Relaxed surfaces of Ti2NbC2 (C2/c)

Miller indices refer to the conventional cell with roughly a = 5.4 Å, b = 9.3 Å, c = 5.4 Å, beta = 109.0°. A slab's termination, or an adsorbate's site, needn't be the most stable one. Unless it was free, the lattice is the bulk crystal's, which may come from another functional.

A (10-1) slab (20 C, 10 Nb and 20 Ti atoms), relaxed in r2SCAN:
50
Lattice="6.2222 0 0 0 9.2661 0 0 0 23.5261" pbc="T T F"
C 0.767 0.764 7.346
C 3.878 3.869 7.346
C 3.882 0.769 7.391
C 0.771 3.864 7.391
Ti 2.319 5.238 7.511
Nb 5.444 5.229 7.486
Nb 2.333 8.67 7.486
Ti 5.43 8.662 7.511
Ti 2.327 2.33 7.618
Ti 5.439 2.303 7.618
Nb 0.766 0.68 9.61
Ti 3.883 0.66 9.614
Ti 0.772 3.973 9.614
Nb 3.877 3.953 9.61
C 2.316 5.425 9.567
C 5.445 5.42 9.592
Ti 0.769 6.936 9.581
Ti 3.88 6.963 9.581
C 2.333 8.479 9.592
C 5.427 8.475 9.567
C 3.868 0.787 11.739
C 0.757 3.846 11.739
C 0.775 0.787 11.787
Ti 2.322 2.303 11.763
Ti 5.433 2.33 11.763
C 3.887 3.846 11.787
Nb 2.322 5.285 11.763
Ti 5.433 5.274 11.763
Ti 2.322 8.625 11.763
Nb 5.433 8.614 11.763
Ti 0.76 0.66 13.912
Nb 3.877 0.68 13.916
Nb 0.766 3.953 13.916
Ti 3.871 3.973 13.912
C 5.421 5.42 13.934
Ti 3.875 6.936 13.946
Ti 0.763 6.963 13.946
C 2.31 8.479 13.934
C 2.327 5.425 13.96
C 5.438 8.475 13.96
Ti 2.316 2.33 15.908
Ti 5.427 2.303 15.908
Ti 2.324 5.238 16.015
Nb 5.422 5.229 16.04
Nb 2.311 8.67 16.04
Ti 5.435 8.662 16.015
C 0.762 0.769 16.136
C 3.873 3.864 16.136
C 3.876 0.764 16.18
C 0.765 3.869 16.18

A (131) slab (20 C, 10 Nb and 20 Ti atoms), relaxed in r2SCAN:
50
Lattice="6.9295 0 0 2.7432 8.2559 0 0 0 23.7475" pbc="T T F"
C 2.403 7.187 7.33
C 5.137 1.746 7.403
C 1.056 3.098 7.356
C 6.491 5.846 7.408
Ti 6 3.751 7.542
Nb 7.342 7.854 7.532
Nb 7.135 1.07 7.582
Ti 3.124 2.403 7.646
Ti 8.483 5.199 7.584
Ti 4.474 6.518 7.654
Nb 7.954 3.092 9.601
Ti 9.315 7.22 9.57
C 7.213 1.017 9.706
Ti 5.17 1.715 9.699
C 3.11 2.376 9.677
C 8.59 5.197 9.713
Ti 6.568 5.846 9.693
C 4.491 6.552 9.675
Ti 2.267 0.386 9.765
Nb 3.643 4.521 9.753
C 5.164 1.749 11.847
Ti 3.166 2.391 11.756
Nb 4.535 6.507 11.764
C 2.403 0.372 11.878
Ti 7.253 1.021 11.852
C 3.774 4.448 11.9
Ti 8.615 5.176 11.895
C 6.536 5.825 11.869
Ti 5.772 3.806 11.991
Nb 7.147 7.946 11.984
C 0.348 1 14.034
Nb 5.296 1.676 13.994
Ti 3.769 4.482 14.049
C 1.726 5.18 14.041
Ti 6.672 5.811 13.983
Ti 2.371 0.351 14.055
Nb 7.914 3.105 14.147
C 5.828 3.821 14.07
C 7.191 7.901 14.072
Ti 9.297 7.233 14.177
Ti 5.815 3.794 16.102
Ti 7.208 7.935 16.094
Ti 0.456 0.998 16.163
Ti 2.938 2.446 16.206
Nb 1.804 5.127 16.166
Nb 4.339 6.599 16.215
C 2.448 0.351 16.34
C 3.802 4.451 16.344
C 7.883 3.1 16.391
C 9.279 7.267 16.418

A (11-1) slab (12 C, 6 Nb and 12 Ti atoms), relaxed in r2SCAN:
30
Lattice="5.348 0 0 1.8044 5.9549 0 0 0 25.1667" pbc="T T F"
Nb 1.667 1.932 7.482
Ti 2.572 4.895 7.504
C 5.318 0.815 7.918
C 6.235 3.787 7.955
Ti 4.441 2.708 8.621
Ti 5.364 5.678 8.607
C 2.671 1.627 9.292
C 3.569 4.591 9.264
Nb 0.952 0.511 9.947
Ti 1.864 3.494 9.945
Ti 3.424 1.385 11.324
Nb 4.338 4.365 11.329
C 2.637 3.243 11.918
C 1.757 0.276 11.968
Ti 0.888 2.159 12.574
Ti 1.769 5.138 12.593
C 4.444 1.067 13.199
C 5.368 4.054 13.249
Nb 3.667 2.932 13.838
Ti 4.581 5.912 13.843
Nb 5.249 0.831 15.22
Ti 6.142 3.803 15.222
C 4.436 2.706 15.903
C 5.334 5.67 15.875
Ti 3.565 4.589 16.546
Ti 2.642 1.62 16.56
C 0.883 0.527 17.249
C 1.77 3.51 17.212
Ti 5.433 2.402 17.663
Nb 6.338 5.365 17.685
